Relaxed structures from a DFT study of HF adsorbed on Mo(110) precovered with 11.6 C per nm²

They can include metastable forms and reference structures, such as a clean host or a free molecule. Learned potentials proposed many of the starting structures, and made any amorphous part.

A slab (C13FHMo64), relaxed in rev-vdW-DF2 with the first 32 atoms held:
79
Lattice="10.9074 0 0 -3.6358 10.2836 0 0 0 22.5" pbc="T T F"
Mo 0 0 6
Mo 2.727 0 6
Mo 5.454 0 6
Mo 8.181 0 6
Mo -0.909 2.571 6
Mo 1.818 2.571 6
Mo 4.545 2.571 6
Mo 7.272 2.571 6
Mo -1.818 5.142 6
Mo 0.909 5.142 6
Mo 3.636 5.142 6
Mo 6.363 5.142 6
Mo -2.727 7.713 6
Mo 0 7.713 6
Mo 2.727 7.713 6
Mo 5.454 7.713 6
Mo 0.909 1.285 8.226
Mo 3.636 1.285 8.226
Mo 6.363 1.285 8.226
Mo 9.089 1.285 8.226
Mo 0 3.856 8.226
Mo 2.727 3.856 8.226
Mo 5.454 3.856 8.226
Mo 8.181 3.856 8.226
Mo -0.909 6.427 8.226
Mo 1.818 6.427 8.226
Mo 4.545 6.427 8.226
Mo 7.272 6.427 8.226
Mo -1.818 8.998 8.226
Mo 0.909 8.998 8.226
Mo 3.636 8.998 8.226
Mo 6.363 8.998 8.226
Mo 5.353 0.066 10.296
Mo 10.891 0.007 10.434
Mo 9.964 2.532 10.401
Mo 6.392 5.171 10.406
Mo -2.7 7.717 10.384
Mo 0.06 7.684 10.394
Mo -0.926 10.247 10.449
Mo 1.731 2.501 10.544
Mo 4.466 2.552 10.528
Mo -1.8 5.132 10.5
Mo 0.985 5.126 10.489
Mo 3.706 5.172 10.534
Mo 2.785 7.754 10.452
Mo 7.258 2.56 10.559
Mo 5.552 7.71 10.611
Mo 4.535 10.26 10.568
C 2.86 9.475 11.774
Mo 0.939 8.94 12.527
C 7.362 2.838 12.618
C 8.994 5.017 12.608
Mo -0.433 6.447 12.627
Mo -1.665 8.668 12.62
Mo 6.008 1.151 12.732
C 1.344 2.252 12.737
Mo -0.231 3.636 12.694
Mo 2.757 3.795 12.652
Mo 5.644 4.05 12.721
C 4.086 5.439 12.662
Mo 7.419 6.45 12.662
Mo 2.931 0.96 12.811
Mo 2.438 6.623 12.843
Mo 6.826 9.533 12.814
C 4.37 2.422 12.942
C 1.104 5.145 12.892
C 5.763 7.789 12.893
Mo 8.864 1.387 13
Mo 4.068 9.054 13.283
C -2.255 10.04 13.905
Mo 8.153 3.98 14.029
C 7.379 0.522 14.089
Mo 4.966 6.457 14.101
Mo 0.423 1.478 14.306
C 6.572 5.224 14.342
C 9.736 2.716 14.405
C 3.251 7.589 14.394
H -2.241 10.256 15.777
F 1.053 0.643 16.416

A slab (C13FHMo64), relaxed in rev-vdW-DF2 with the first 32 atoms held:
79
Lattice="10.9074 0 0 -3.6358 10.2836 0 0 0 22.5" pbc="T T F"
Mo 0 0 6
Mo 2.727 0 6
Mo 5.454 0 6
Mo 8.181 0 6
Mo -0.909 2.571 6
Mo 1.818 2.571 6
Mo 4.545 2.571 6
Mo 7.272 2.571 6
Mo -1.818 5.142 6
Mo 0.909 5.142 6
Mo 3.636 5.142 6
Mo 6.363 5.142 6
Mo -2.727 7.713 6
Mo 0 7.713 6
Mo 2.727 7.713 6
Mo 5.454 7.713 6
Mo 0.909 1.285 8.226
Mo 3.636 1.285 8.226
Mo 6.363 1.285 8.226
Mo 9.089 1.285 8.226
Mo 0 3.856 8.226
Mo 2.727 3.856 8.226
Mo 5.454 3.856 8.226
Mo 8.181 3.856 8.226
Mo -0.909 6.427 8.226
Mo 1.818 6.427 8.226
Mo 4.545 6.427 8.226
Mo 7.272 6.427 8.226
Mo -1.818 8.998 8.226
Mo 0.909 8.998 8.226
Mo 3.636 8.998 8.226
Mo 6.363 8.998 8.226
Mo 5.334 0.059 10.312
Mo 9.979 2.53 10.4
Mo 6.404 5.165 10.391
Mo -2.696 7.729 10.41
Mo 0.025 7.688 10.423
Mo -0.928 10.243 10.429
Mo 0.002 0.021 10.463
Mo 1.752 2.524 10.515
Mo 4.49 2.575 10.507
Mo 7.267 2.568 10.514
Mo -1.786 5.13 10.515
Mo 0.976 5.133 10.502
Mo 3.714 5.173 10.53
Mo 2.779 7.74 10.46
Mo 4.516 10.247 10.524
Mo 5.537 7.688 10.584
C 2.844 9.477 11.761
C 7.424 2.83 12.571
Mo 2.756 3.808 12.63
C 9.03 4.969 12.627
Mo -0.471 6.458 12.621
Mo 0.921 8.941 12.65
Mo 3.091 1.035 12.739
Mo 6.09 1.162 12.721
Mo -0.142 3.552 12.712
Mo 5.706 4.061 12.686
C 4.095 5.42 12.676
Mo 7.443 6.427 12.685
Mo -1.755 8.832 12.703
Mo 6.73 9.364 12.743
C 1.441 2.178 12.798
Mo 2.43 6.61 12.848
C 5.667 7.624 12.802
Mo 8.856 1.308 12.86
C 4.449 2.474 12.882
C 1.096 5.144 12.903
Mo 4.029 8.987 13.273
Mo 8.214 3.897 14.025
C 7.4 0.45 14.073
Mo 4.978 6.384 14.14
C -0.417 9.659 14.068
Mo 0.442 1.097 14.18
C 9.856 2.487 14.236
C 6.638 5.168 14.339
C 3.264 7.526 14.426
H -0.374 9.681 15.167
F 0.864 0.63 15.944

A slab (C13FHMo64), relaxed in rev-vdW-DF2 with the first 32 atoms held:
79
Lattice="10.9074 0 0 -3.6358 10.2836 0 0 0 22.5" pbc="T T F"
Mo 0 0 6
Mo 2.727 0 6
Mo 5.454 0 6
Mo 8.181 0 6
Mo -0.909 2.571 6
Mo 1.818 2.571 6
Mo 4.545 2.571 6
Mo 7.272 2.571 6
Mo -1.818 5.142 6
Mo 0.909 5.142 6
Mo 3.636 5.142 6
Mo 6.363 5.142 6
Mo -2.727 7.713 6
Mo 0 7.713 6
Mo 2.727 7.713 6
Mo 5.454 7.713 6
Mo 0.909 1.285 8.226
Mo 3.636 1.285 8.226
Mo 6.363 1.285 8.226
Mo 9.089 1.285 8.226
Mo 0 3.856 8.226
Mo 2.727 3.856 8.226
Mo 5.454 3.856 8.226
Mo 8.181 3.856 8.226
Mo -0.909 6.427 8.226
Mo 1.818 6.427 8.226
Mo 4.545 6.427 8.226
Mo 7.272 6.427 8.226
Mo -1.818 8.998 8.226
Mo 0.909 8.998 8.226
Mo 3.636 8.998 8.226
Mo 6.363 8.998 8.226
Mo 5.338 0.063 10.317
Mo 9.985 2.54 10.403
Mo 6.401 5.16 10.388
Mo -2.705 7.717 10.394
Mo 0.032 7.691 10.43
Mo -0.926 10.243 10.416
Mo 0.002 0.028 10.461
Mo 1.755 2.525 10.515
Mo 4.489 2.569 10.512
Mo 7.277 2.578 10.513
Mo -1.781 5.126 10.521
Mo 0.974 5.129 10.5
Mo 3.706 5.181 10.535
Mo 2.758 7.751 10.472
Mo 4.506 10.249 10.519
Mo 5.529 7.687 10.567
C 2.86 9.497 11.768
C 7.433 2.844 12.566
Mo 2.761 3.813 12.639
C 9.031 4.985 12.643
Mo -0.469 6.46 12.618
Mo 3.112 1.045 12.719
Mo 6.137 1.172 12.726
Mo 5.703 4.079 12.688
C 4.091 5.425 12.687
Mo 7.42 6.418 12.681
Mo -1.784 8.809 12.653
Mo 0.973 8.931 12.703
Mo 6.685 9.326 12.709
Mo 8.916 1.346 12.841
C 1.46 2.189 12.784
C 4.474 2.488 12.85
Mo -0.139 3.533 12.754
C 5.624 7.595 12.78
C 1.082 5.133 12.912
Mo 2.427 6.599 12.866
Mo 4.013 9.015 13.307
C -0.515 9.69 13.874
Mo 8.187 3.926 14.021
C 7.442 0.482 14.093
Mo 0.474 1.004 14.086
Mo 4.968 6.391 14.154
C 9.851 2.506 14.391
C 6.631 5.187 14.35
C 3.244 7.529 14.438
H 9.708 2.579 15.497
F 0.652 0.689 15.925

A slab (C13Mo64), relaxed in rev-vdW-DF2 with the first 32 atoms held:
77
Lattice="10.9074 0 0 -3.6358 10.2836 0 0 0 22.5" pbc="T T F"
Mo 0 0 6
Mo 2.727 0 6
Mo 5.454 0 6
Mo 8.181 0 6
Mo -0.909 2.571 6
Mo 1.818 2.571 6
Mo 4.545 2.571 6
Mo 7.272 2.571 6
Mo -1.818 5.142 6
Mo 0.909 5.142 6
Mo 3.636 5.142 6
Mo 6.363 5.142 6
Mo -2.727 7.713 6
Mo 0 7.713 6
Mo 2.727 7.713 6
Mo 5.454 7.713 6
Mo 0.909 1.285 8.226
Mo 3.636 1.285 8.226
Mo 6.363 1.285 8.226
Mo 9.089 1.285 8.226
Mo 0 3.856 8.226
Mo 2.727 3.856 8.226
Mo 5.454 3.856 8.226
Mo 8.181 3.856 8.226
Mo -0.909 6.427 8.226
Mo 1.818 6.427 8.226
Mo 4.545 6.427 8.226
Mo 7.272 6.427 8.226
Mo -1.818 8.998 8.226
Mo 0.909 8.998 8.226
Mo 3.636 8.998 8.226
Mo 6.363 8.998 8.226
Mo 5.354 0.067 10.298
Mo 10.891 0.006 10.436
Mo 9.964 2.532 10.4
Mo 6.391 5.171 10.406
Mo -2.701 7.717 10.385
Mo 0.061 7.686 10.394
Mo -0.924 10.245 10.448
Mo 1.735 2.505 10.543
Mo 4.466 2.55 10.53
Mo -1.801 5.132 10.498
Mo 0.981 5.129 10.488
Mo 3.703 5.169 10.535
Mo 2.785 7.754 10.451
Mo 7.258 2.56 10.558
Mo 5.55 7.708 10.611
Mo 4.537 10.257 10.565
C 2.863 9.478 11.775
Mo 0.943 8.943 12.53
C 7.365 2.839 12.615
C 8.993 5.02 12.611
Mo -0.434 6.45 12.625
Mo -1.663 8.673 12.62
Mo 6.012 1.154 12.738
C 1.339 2.244 12.699
Mo -0.242 3.65 12.69
Mo 2.757 3.794 12.662
Mo 5.643 4.048 12.72
C 4.084 5.438 12.657
Mo 7.417 6.447 12.665
Mo 2.934 0.958 12.815
Mo 2.435 6.624 12.841
Mo 6.828 9.514 12.817
C 1.104 5.145 12.899
C 5.755 7.775 12.89
Mo 8.872 1.387 12.998
C 4.371 2.422 12.952
Mo 4.069 9.051 13.283
C -2.251 10.05 13.904
Mo 8.15 3.976 14.03
C 7.386 0.521 14.09
Mo 4.96 6.45 14.104
Mo 0.429 1.465 14.257
C 6.567 5.222 14.343
C 9.741 2.724 14.404
C 3.249 7.588 14.395
